Relaxed structures from a DFT study of a regular O atom near the interface of amorphous HfO2 on amorphous In3GaZn2O8

They can include metastable forms and reference structures, such as a clean host or a free molecule. Learned potentials proposed many of the starting structures, and made any amorphous part.

A reaction's end (Ga10HHf40In30O160Zn20, charge +1), relaxed in r2SCAN:
261
Lattice="11 0 0 0 11 0 0 0 26.6804" pbc="T T T"
O 7.913 0.947 -0.001
O 4.344 5.714 0.337
In 1.729 9.237 0.266
O 5.058 -0.001 0.532
Ga 0.848 4.066 0.744
O 3.474 8.241 0.747
In 9.636 1.817 0.949
O 10.531 5.388 0.928
Zn 5.065 1.876 1.059
O 0.411 7.777 1.138
O 6.989 5.291 1.444
Zn 6.917 7.39 1.424
O 7.437 9.622 1.478
O 8.867 7.331 1.595
In 9.634 9.383 1.811
O 0.581 2.597 1.914
O 0.725 10.189 1.935
In 1.885 0.934 1.998
O 1.94 5.014 2.025
In 4.864 9.491 1.967
In 3.667 6.481 2.116
Zn 7.226 0.41 2.206
In 8.883 5.267 2.328
O 3.565 2.157 2.39
Ga 0.739 6.442 2.408
O 9.242 0.401 2.502
O 6.391 2.255 2.531
Zn 5.921 4.111 2.487
O 9.13 3.198 2.75
O 5.394 7.595 2.776
O 3.151 10.403 2.978
Zn 3.018 3.767 3.31
O 2.13 7.3 3.325
O 4.582 5.005 3.511
O 5.831 10.692 3.537
O 10.527 5.894 3.684
In 1.582 9.22 3.749
Zn 4.319 0.885 3.774
Zn 7.767 2.368 3.939
In 10.972 3.415 3.941
O 10.304 9.089 3.921
O 0.703 1.305 4.25
O 7.907 5.657 4.214
In 9.998 0.128 4.547
In 5.799 6.6 4.661
In 9.279 7.379 4.706
O 1.854 3.813 4.861
O 7.316 8.098 4.942
O 8.061 0.68 4.992
In 6.672 9.961 5.33
O 3.585 1.434 5.419
O 7.085 3.083 5.632
O 9.796 3.684 5.631
Ga 8.096 4.66 5.802
O 3.9 6.919 5.764
O 1.883 9.165 5.821
In 1.609 1.495 6.166
In 2.64 5.272 6.15
O 6.331 5.478 6.326
O 4.764 9.739 6.371
O 10.774 0.164 6.568
O 9.928 8.065 6.573
Ga 3.416 8.471 6.602
Zn 5.489 3.572 6.692
Ga 4.274 0.474 6.838
In 7.653 1.459 6.985
Zn 0.357 9.297 6.993
O 7.447 10.385 7.236
O 0.994 5.645 7.338
O 5.588 1.601 7.414
O 3.835 4.138 7.38
O 8.836 5.449 7.366
In 10.537 4.085 7.635
O 2.702 0.421 7.77
O 0.904 2.452 7.933
Ga 9.199 7.156 7.941
O 9.112 2.373 8.083
Zn 6.572 6.023 8.127
O 2.977 8.162 8.449
In 10.402 0.707 8.581
O 6.468 4.082 8.731
O 7.585 7.584 8.771
H 2.067 4.59 8.895
Zn 1.453 6.836 8.857
O 0.538 9.746 8.957
In 6.961 9.68 9.086
O 10.493 7.159 9.33
Zn 5.44 1.375 9.421
Zn 2.067 2.151 9.445
In 4.491 4.398 9.432
In 2.695 10.089 9.411
O 2.485 5.16 9.559
O 4.909 10.477 9.572
O 5.305 6.36 9.732
O 8.977 10.14 9.71
O 7.292 1.31 9.769
In 8.102 3.379 9.801
O 10.049 4.354 9.756
O 3.991 2.471 9.909
Ga 10.284 8.904 10.194
O 10.444 1.272 10.554
In 3.903 7.491 10.649
O 2.27 0.619 10.713
Ga 9.772 5.938 10.786
O 1.868 7.109 10.986
O 6.384 9.02 11.046
In 6.971 7.056 11.121
O 1.616 3.085 11.223
O 7.979 5.276 11.183
In 8.539 0.655 11.3
O 9.082 7.71 11.297
O 3.373 9.281 11.508
Ga 5.036 10.215 11.592
Zn 0.761 0.32 11.833
O 8.557 2.753 11.85
In 1.961 5.066 11.801
In 10.655 3.049 11.895
O 3.948 4.273 11.948
O 0.002 9.488 11.874
In 3.512 2.063 11.976
O 5.385 0.955 12.238
O 10.825 5.296 12.177
O 5.183 6.863 12.466
In 1.453 8.215 12.79
Zn 8.033 4.286 12.956
O 8.036 10.58 12.967
In 9.173 8.76 13.131
O 10.757 1.298 13.186
Ga 4.883 5.183 13.211
O 2.582 1.002 13.546
O 2.159 6.327 13.579
O 5.148 9.855 13.61
O 6.305 4.144 13.69
O 1.005 3.764 13.878
O 7.66 7.582 13.914
O 10.7 7.56 13.914
Zn 5.814 8.047 13.971
Hf 6.322 0.403 14.219
O 9.246 4.621 14.403
Hf 0.117 5.604 14.404
Zn 3.334 10.376 14.354
Hf 1.136 1.953 14.731
O 2.303 8.725 14.665
Zn 9.764 0.61 14.786
O 5.186 1.927 15.045
O 4.317 5.295 14.987
O 8.029 0.345 15.379
Hf 3.096 6.92 15.428
O 0.476 10.864 15.392
Zn 8.298 6.692 15.489
O 10.366 2.335 15.706
Hf 5.82 3.891 15.706
O 4.879 7.951 15.659
O 1.531 5.734 16.009
O 5.777 10.744 16.135
O 2.439 2.406 16.206
O 10.031 5.97 16.248
O 7.491 2.773 16.302
O 6.978 5.422 16.327
O 3.07 10.749 16.296
Hf 9.248 3.872 16.396
Hf 1.364 9.699 16.715
Hf 4.321 1.23 16.828
O 7.635 7.935 16.987
Hf 5.789 8.917 17.182
Hf 7.774 0.916 17.314
O 4.698 3.392 17.297
O 2.475 7.822 17.305
O 10.786 8.283 17.39
O 0.071 4.07 17.614
O 9.469 10.678 17.645
Hf 0.601 6.405 17.711
Hf 1.957 3.317 17.907
O 8.596 4.623 18.193
O 5.928 1.265 18.293
O 9.17 2.043 18.305
Hf 7.067 6.004 18.308
Hf 9.013 8.801 18.315
O 5.288 7.371 18.404
O 4.473 9.881 18.517
O 7.202 10.018 18.491
O 1.269 10.649 18.488
O 3.339 1.901 18.659
O 2.153 5.141 18.765
O 0.859 2.109 19.123
Hf 10.446 0.542 19.251
O 5.961 4.815 19.32
Hf 5.225 3 19.423
Hf 10 3.651 19.446
Hf 3.593 8.131 19.379
O 10.646 5.848 19.521
O 8.32 7.175 19.463
O 1.465 7.692 19.746
O 9.986 9.47 19.991
Hf 5.881 10.684 20.023
Hf 2.481 0.663 20.074
O 6.8 2.425 20.499
O 4.496 1.017 20.71
O 9.796 1.921 20.735
O 8.674 4.499 20.733
Hf 1.502 5.754 20.666
O 3.609 6.564 20.664
O 2.701 9.692 20.73
O 5.067 9.02 20.903
O 0.621 0.167 21.011
O 0.454 3.97 21.049
O 4.283 3.676 21.134
Hf 9.267 6.343 21.139
Hf 0.686 9.058 21.191
O 7.315 10.64 21.374
O 2.287 1.91 21.707
O 0.078 6.965 21.892
Hf 7.468 3.456 21.996
Hf 0.305 2.126 22.087
O 8.007 7.611 22.09
Hf 4.391 5.475 22.212
O 6.404 5.185 22.392
Hf 4.138 2.128 22.64
O 2.249 5.616 22.551
Hf 3.893 9.117 22.587
Hf 8.191 9.524 22.669
O 1.949 8.547 22.822
O 10.205 9.394 22.8
O 4.194 0.012 23.116
O 8.854 5.365 23.092
O 6.176 2.336 23.262
O 8.874 2.602 23.294
O 4.79 7.354 23.281
O 4.026 4.033 23.619
O 0.602 0.654 23.734
O 0.428 3.23 23.82
Hf 7.257 6.574 23.807
Hf 1.346 6.852 23.835
O 7.269 8.634 24.275
O 8.602 10.912 24.274
Hf 9.721 4.189 24.543
O 3.207 1.816 24.556
Hf 7.504 1.703 24.701
Hf 10.501 10.234 24.694
O 6.127 0.171 24.941
O 10.928 5.892 24.914
O 3.728 9.182 24.871
O 5.754 5.777 25.004
O 2.799 6.287 25.065
O 0.581 8.486 25.248
Hf 4.122 0.102 25.263
Hf 1.174 1.879 25.273
O 8.056 3.495 25.522
O 8.398 6.261 25.512
Hf 3.871 4.293 25.589
Hf 4.481 7.364 25.594
Hf 7.287 9.867 26.077
O 10.841 0.551 26.212
O 10.609 3.116 26.205
O 9.295 9.136 26.227
O 5.318 3.118 26.316
O 2.183 3.492 26.289
Zn 6.768 4.685 26.314
Hf 10.036 7.104 26.357
O 2.384 0.295 26.52
O 6.033 8.279 26.57

A reaction's end (Ga10HHf40In30O160Zn20, charge +1), relaxed in r2SCAN:
261
Lattice="11 0 0 0 11 0 0 0 26.6804" pbc="T T T"
O 7.9 0.946 -0.002
O 4.346 5.707 0.34
In 1.73 9.221 0.254
O 5.059 10.981 0.525
Ga 0.828 4.061 0.727
O 3.468 8.229 0.766
In 9.62 1.814 0.944
O 10.501 5.372 0.932
Zn 5.083 1.857 1.052
O 0.426 7.751 1.139
Zn 6.908 7.383 1.43
O 6.972 5.287 1.453
O 7.423 9.628 1.487
O 8.858 7.331 1.602
In 9.624 9.386 1.805
O 0.573 2.585 1.9
O 0.722 10.166 1.921
In 1.874 0.913 1.983
O 1.939 5.029 1.964
In 4.875 9.485 1.975
In 3.659 6.484 2.12
Zn 7.229 0.411 2.243
In 8.86 5.262 2.34
O 3.561 2.124 2.363
Ga 0.721 6.416 2.406
O 9.243 0.399 2.502
O 6.379 2.261 2.539
Zn 5.899 4.115 2.505
O 9.101 3.189 2.746
O 5.392 7.586 2.787
O 3.143 10.379 2.973
Zn 3.003 3.745 3.223
O 2.102 7.232 3.402
O 4.55 5.007 3.52
O 5.825 10.695 3.546
O 10.494 5.901 3.68
In 1.572 9.193 3.736
Zn 4.296 0.868 3.778
In 10.932 3.363 3.924
O 10.296 9.092 3.904
Zn 7.73 2.399 3.968
O 7.867 5.645 4.238
O 0.699 1.289 4.252
In 9.985 0.118 4.555
O 1.802 3.886 4.717
In 5.807 6.591 4.684
In 9.268 7.385 4.687
O 7.314 8.104 4.949
O 8.054 0.701 4.988
In 6.684 9.973 5.342
O 3.561 1.447 5.41
O 9.787 3.673 5.625
O 7.049 3.11 5.668
O 3.905 6.983 5.727
Ga 8.085 4.658 5.831
O 1.891 9.2 5.807
In 2.491 5.455 5.859
In 1.595 1.425 6.181
O 6.29 5.489 6.403
O 4.777 9.794 6.354
O 9.985 8.046 6.525
O 10.764 0.146 6.571
Ga 3.435 8.532 6.586
Ga 4.295 0.528 6.834
Zn 5.483 3.66 6.904
In 7.643 1.494 6.988
Zn 0.379 9.287 7.011
O 3.607 4.142 7.119
O 7.427 10.44 7.249
O 1.002 5.654 7.274
O 5.569 1.679 7.449
O 8.848 5.435 7.368
In 10.573 4.079 7.62
O 2.735 0.428 7.776
O 0.905 2.423 7.927
Ga 9.231 7.159 7.895
H 3.304 4.475 7.985
O 9.123 2.386 8.079
Zn 6.579 6.094 8.193
O 2.994 8.186 8.409
In 10.416 0.714 8.594
O 7.634 7.667 8.643
O 6.448 4.104 8.803
Zn 1.469 6.647 8.858
O 0.575 9.769 8.954
In 7.023 9.664 9.102
O 10.495 7.157 9.291
Zn 2.111 2.266 9.43
In 2.719 10.111 9.419
Zn 5.455 1.35 9.452
O 4.957 10.451 9.568
O 10.078 4.384 9.737
O 2.979 5.417 9.661
O 9.037 10.166 9.709
O 7.314 1.352 9.797
In 8.166 3.386 9.802
O 4.044 2.519 9.919
O 5.543 6.464 9.879
In 4.793 4.436 10.041
Ga 10.337 8.893 10.18
In 3.78 7.393 10.374
O 10.469 1.319 10.557
O 2.291 0.662 10.705
Ga 9.783 5.958 10.779
O 1.685 7.175 10.923
O 6.555 9.125 11.125
O 1.659 3.159 11.192
O 7.99 5.303 11.204
In 8.57 0.663 11.309
O 9.128 7.726 11.298
In 6.997 7.122 11.373
O 3.422 9.181 11.41
Ga 5.063 10.149 11.579
In 2.008 5.141 11.691
Zn 0.77 0.332 11.814
O 8.595 2.769 11.858
In 10.703 3.072 11.931
O 0.021 9.515 11.874
In 3.502 2.008 11.99
O 4.012 4.209 12.071
O 5.375 0.918 12.239
O 10.85 5.293 12.165
O 5.161 6.858 12.553
In 1.476 8.212 12.761
Zn 8.037 4.282 12.954
O 8.13 10.635 13.033
In 9.229 8.79 13.13
O 10.765 1.293 13.181
Ga 4.886 5.213 13.323
O 2.19 6.305 13.532
O 2.561 0.975 13.56
O 5.138 9.84 13.61
O 6.326 4.164 13.744
O 7.664 7.581 13.842
O 0.967 3.723 13.893
O 10.722 7.558 13.909
Zn 5.804 8.051 14.019
Hf 6.305 0.395 14.229
O 9.245 4.637 14.401
Hf 0.132 5.591 14.373
Zn 3.335 10.363 14.368
O 2.303 8.716 14.646
Zn 9.708 0.597 14.734
Hf 1.103 1.916 14.757
O 5.192 1.922 15.06
O 4.3 5.276 15.073
O 7.992 0.349 15.422
Hf 3.086 6.925 15.429
O 0.425 10.842 15.394
Zn 8.299 6.687 15.453
O 10.322 2.309 15.708
Hf 5.827 3.878 15.745
O 4.871 7.938 15.689
O 1.526 5.735 15.985
O 5.72 10.713 16.12
O 2.425 2.393 16.213
O 10.036 5.973 16.236
O 7.492 2.783 16.343
O 6.986 5.429 16.326
O 3.031 10.748 16.299
Hf 9.256 3.883 16.389
Hf 1.333 9.695 16.721
Hf 4.304 1.211 16.834
O 7.642 7.939 16.968
Hf 5.793 8.915 17.195
Hf 7.783 0.931 17.343
O 4.674 3.374 17.315
O 2.453 7.816 17.295
O 10.775 8.276 17.397
O 0.078 4.063 17.603
Hf 0.594 6.394 17.693
O 9.468 10.678 17.665
Hf 1.967 3.31 17.913
O 8.61 4.629 18.192
O 5.921 1.252 18.294
O 9.176 2.042 18.331
Hf 7.073 6 18.305
Hf 9.009 8.799 18.318
O 5.293 7.369 18.417
O 4.465 9.879 18.522
O 7.197 10.013 18.497
O 1.259 10.642 18.497
O 3.332 1.88 18.665
O 2.151 5.142 18.759
O 0.858 2.109 19.132
Hf 10.444 0.539 19.267
O 5.97 4.797 19.303
Hf 5.22 2.987 19.426
Hf 10.009 3.653 19.447
Hf 3.594 8.129 19.388
O 10.649 5.848 19.518
O 8.317 7.175 19.463
O 1.471 7.695 19.756
O 9.983 9.461 20.001
Hf 5.877 10.68 20.029
Hf 2.478 0.654 20.083
O 6.802 2.412 20.494
O 4.495 1.012 20.717
O 9.796 1.925 20.749
O 8.674 4.498 20.731
Hf 1.503 5.755 20.662
O 3.613 6.557 20.667
O 2.7 9.688 20.742
O 5.063 9.012 20.907
O 0.619 0.162 21.021
O 4.285 3.672 21.136
O 0.457 3.972 21.05
Hf 9.265 6.342 21.138
Hf 0.682 9.052 21.198
O 7.31 10.636 21.379
O 2.287 1.908 21.71
O 0.075 6.961 21.894
Hf 7.468 3.448 21.988
Hf 0.307 2.127 22.091
O 8.002 7.607 22.09
Hf 4.389 5.469 22.218
O 6.403 5.177 22.391
Hf 4.135 2.123 22.644
O 2.247 5.613 22.551
Hf 3.887 9.108 22.593
Hf 8.185 9.519 22.675
O 1.944 8.54 22.831
O 10.198 9.387 22.807
O 4.188 0.001 23.119
O 8.856 5.367 23.091
O 6.171 2.332 23.257
O 8.865 2.602 23.297
O 4.788 7.348 23.286
O 4.022 4.027 23.623
O 0.594 0.648 23.736
O 0.421 3.228 23.822
Hf 7.255 6.569 23.807
Hf 1.34 6.842 23.837
O 7.265 8.629 24.28
O 8.596 10.909 24.278
Hf 9.711 4.188 24.545
O 3.201 1.807 24.555
Hf 7.496 1.701 24.699
Hf 10.492 10.23 24.699
O 6.121 0.168 24.936
O 10.927 5.883 24.926
O 3.719 9.171 24.882
O 5.753 5.772 25.005
O 2.796 6.281 25.069
Hf 4.115 0.094 25.263
Hf 1.167 1.871 25.272
O 0.569 8.478 25.251
O 8.047 3.493 25.525
O 8.397 6.254 25.511
Hf 3.862 4.286 25.593
Hf 4.481 7.353 25.599
Hf 7.274 9.869 26.085
O 10.833 0.547 26.215
O 10.596 3.108 26.199
O 9.286 9.132 26.237
O 5.312 3.11 26.314
O 2.173 3.482 26.282
Zn 6.756 4.677 26.322
Hf 10.029 7.096 26.365
O 2.377 0.282 26.515
O 6.027 8.274 26.578

A reaction's end (Ga10HHf40In30O160Zn20, charge +1), relaxed in r2SCAN:
261
Lattice="11 0 0 0 11 0 0 0 26.6804" pbc="T T T"
In 1.725 9.239 0.249
O 4.352 5.736 0.341
O 5.065 0.015 0.511
Ga 0.838 4.079 0.729
O 3.472 8.258 0.74
In 9.63 1.83 0.946
O 10.511 5.392 0.919
Zn 5.083 1.881 1.069
O 0.406 7.784 1.137
O 6.987 5.294 1.444
Zn 6.909 7.384 1.407
O 7.411 9.654 1.481
O 8.853 7.336 1.601
In 9.607 9.391 1.787
In 1.895 0.945 1.933
O 0.599 2.614 1.921
In 4.875 9.509 1.948
O 0.697 10.216 1.891
O 1.948 5.059 1.954
In 3.657 6.518 2.114
Zn 7.213 0.432 2.248
In 8.876 5.252 2.329
O 3.574 2.148 2.399
Ga 0.725 6.441 2.401
O 9.228 0.408 2.478
O 6.416 2.291 2.512
Zn 5.896 4.132 2.487
O 9.14 3.194 2.764
O 5.398 7.61 2.762
O 3.128 10.409 2.924
Zn 2.995 3.787 3.209
O 2.101 7.312 3.33
O 4.565 5.029 3.517
O 5.781 10.72 3.533
O 10.506 5.891 3.668
In 1.533 9.244 3.674
Zn 4.227 0.856 3.831
O 10.267 9.091 3.887
Zn 7.737 2.434 3.963
In 10.983 3.38 3.974
O 7.88 5.628 4.236
O 0.666 1.298 4.288
In 9.936 0.128 4.507
In 5.822 6.607 4.642
O 1.857 3.99 4.743
In 9.261 7.372 4.653
O 7.998 0.697 4.943
O 7.321 8.111 4.908
In 6.634 9.957 5.306
O 3.48 1.374 5.485
O 9.769 3.642 5.633
O 3.883 7.002 5.639
O 7.027 3.102 5.68
O 1.844 9.359 5.736
Ga 8.056 4.657 5.847
In 2.795 5.287 6.009
In 1.521 1.118 6.232
O 4.745 9.753 6.33
O 6.291 5.521 6.369
O 10.627 0.025 6.528
O 10.005 7.835 6.541
Ga 3.347 8.536 6.505
Ga 4.247 0.453 6.898
In 7.598 1.423 6.944
Zn 5.486 3.6 6.91
Zn 0.323 9.176 6.971
O 7.449 10.352 7.207
O 5.551 1.6 7.438
O 8.832 5.31 7.424
O 3.794 4.298 7.509
O 1.232 5.277 7.597
In 10.456 3.868 7.663
O 2.723 0.301 7.897
O 0.845 2.261 7.913
Ga 9.15 7.05 7.934
O 9.034 2.279 8.107
H 1.832 4.663 8.065
Zn 6.346 6.087 8.178
O 2.805 8.108 8.219
In 10.284 0.534 8.577
O 7.552 7.554 8.737
O 6.332 4.093 8.807
O 0.496 9.744 8.858
Zn 1.489 6.829 9.045
In 7.014 9.675 9.097
O 10.455 6.978 9.252
Zn 5.399 1.292 9.448
Zn 2.109 1.917 9.361
In 2.655 9.798 9.525
In 4.342 4.465 9.609
O 4.955 10.364 9.594
O 7.265 1.178 9.74
O 9.048 10.014 9.73
In 7.981 3.327 9.794
O 10.023 4.211 9.783
O 5.276 6.442 9.837
O 3.971 2.445 9.869
O 2.644 5.655 10.217
Ga 10.509 8.794 10.265
O 10.427 1.189 10.521
O 2.306 0.45 10.74
O 1.328 8.037 10.714
Ga 9.804 5.882 10.764
In 7.02 7.056 11.02
O 1.649 2.964 11.173
O 8.006 5.245 11.169
In 3.774 7.175 11.167
O 6.647 9.085 11.162
In 8.532 0.544 11.275
O 9.187 7.645 11.304
In 10.601 3.017 11.604
O 3.542 9.15 11.59
Ga 5.152 10.117 11.583
O 8.49 2.676 11.788
Zn 0.767 0.377 11.863
In 3.556 1.916 11.928
O 4.07 4.091 12.054
In 2.025 4.785 12.105
O 10.8 9.688 12.08
O 5.424 0.888 12.226
O 10.866 5.221 12.164
O 5.417 6.755 12.555
In 1.349 8.351 12.798
Zn 8.051 4.207 12.918
In 9.138 8.775 13.102
O 8.068 10.67 13.057
O 10.813 1.499 13.159
O 2.61 6.594 13.152
Ga 4.988 5.093 13.27
O 2.603 0.986 13.56
O 5.214 9.845 13.669
O 6.392 4.075 13.799
O 1.231 3.92 13.949
O 10.719 7.488 13.863
O 7.733 7.652 14.042
Zn 5.888 8.043 14.006
Hf 6.36 0.422 14.232
Zn 3.387 10.367 14.341
O 9.204 4.578 14.416
Hf 10.975 5.577 14.386
Zn 9.781 0.709 14.695
Hf 1.184 2.022 14.7
O 2.253 8.761 14.672
O 4.309 5.292 14.997
O 5.194 1.927 15.097
O 8.074 0.452 15.404
Hf 3.147 6.994 15.363
O 0.486 10.933 15.376
Zn 8.286 6.707 15.575
O 10.438 2.421 15.672
O 4.907 7.974 15.68
Hf 5.815 3.895 15.781
O 1.489 5.915 15.827
O 2.463 2.376 16.23
O 5.851 10.757 16.175
O 10.002 5.95 16.256
O 3.114 10.717 16.287
O 7.479 2.81 16.387
Hf 9.258 3.859 16.441
O 6.938 5.457 16.385
Hf 1.363 9.735 16.679
Hf 4.338 1.201 16.854
O 7.651 7.952 17.04
Hf 5.821 8.94 17.213
Hf 7.793 0.926 17.333
O 2.513 7.827 17.284
O 4.65 3.412 17.352
O 10.808 8.29 17.374
O 0.146 4.117 17.595
Hf 0.652 6.417 17.661
O 9.487 10.691 17.662
Hf 2.029 3.32 17.918
O 9.246 2.09 18.247
O 8.629 4.657 18.22
O 5.945 1.276 18.316
Hf 9.049 8.812 18.335
Hf 7.076 6.024 18.355
O 5.312 7.392 18.434
O 4.494 9.91 18.528
O 7.231 10.032 18.526
O 1.295 10.673 18.474
O 3.364 1.877 18.678
O 2.193 5.189 18.719
O 0.898 2.14 19.127
Hf 10.489 0.569 19.233
Hf 5.24 2.999 19.444
Hf 10.056 3.687 19.438
O 5.985 4.816 19.355
Hf 3.606 8.153 19.371
O 10.683 5.879 19.506
O 8.346 7.197 19.491
O 1.491 7.724 19.74
O 10.018 9.488 19.998
Hf 5.91 10.707 20.045
Hf 2.506 0.67 20.093
O 6.832 2.432 20.502
Hf 1.531 5.784 20.643
O 4.522 1.042 20.731
O 9.826 1.947 20.709
O 8.723 4.508 20.742
O 3.628 6.587 20.662
O 2.724 9.705 20.739
O 5.093 9.043 20.916
O 0.64 0.185 21.007
O 0.495 3.996 21.038
O 4.286 3.691 21.139
Hf 9.296 6.357 21.143
Hf 0.706 9.075 21.196
O 7.341 10.669 21.394
O 2.303 1.924 21.716
O 0.105 6.983 21.886
Hf 7.491 3.477 21.99
Hf 0.321 2.146 22.078
O 8.028 7.618 22.097
Hf 4.403 5.491 22.212
O 6.417 5.199 22.389
O 2.264 5.635 22.54
Hf 4.152 2.148 22.649
Hf 3.911 9.128 22.591
Hf 8.207 9.531 22.673
O 1.965 8.561 22.828
O 10.221 9.403 22.801
O 4.2 0.026 23.115
O 8.866 5.379 23.095
O 6.191 2.358 23.256
O 8.895 2.614 23.282
O 4.806 7.363 23.284
O 4.038 4.053 23.625
O 0.605 0.669 23.723
O 0.438 3.249 23.814
Hf 7.263 6.587 23.806
Hf 1.354 6.862 23.827
O 7.274 8.648 24.276
O 8.616 10.922 24.268
Hf 9.727 4.204 24.539
O 3.214 1.831 24.554
Hf 7.521 1.711 24.684
Hf 10.509 10.25 24.691
O 6.136 0.187 24.923
O 10.936 5.904 24.914
O 3.741 9.194 24.868
O 5.762 5.789 25.007
O 2.805 6.299 25.063
O 0.579 8.496 25.243
Hf 4.13 0.116 25.254
Hf 1.178 1.895 25.258
O 8.058 3.508 25.508
O 8.401 6.273 25.51
Hf 3.87 4.312 25.595
Hf 4.489 7.375 25.591
Hf 7.283 9.891 26.076
O 10.846 0.573 26.203
O 10.609 3.126 26.202
O 9.291 9.149 26.229
O 5.309 3.139 26.333
O 2.184 3.495 26.287
Zn 6.765 4.682 26.313
Hf 10.034 7.11 26.355
O 2.385 0.3 26.501
O 6.034 8.296 26.568
O 7.921 0.963 26.658
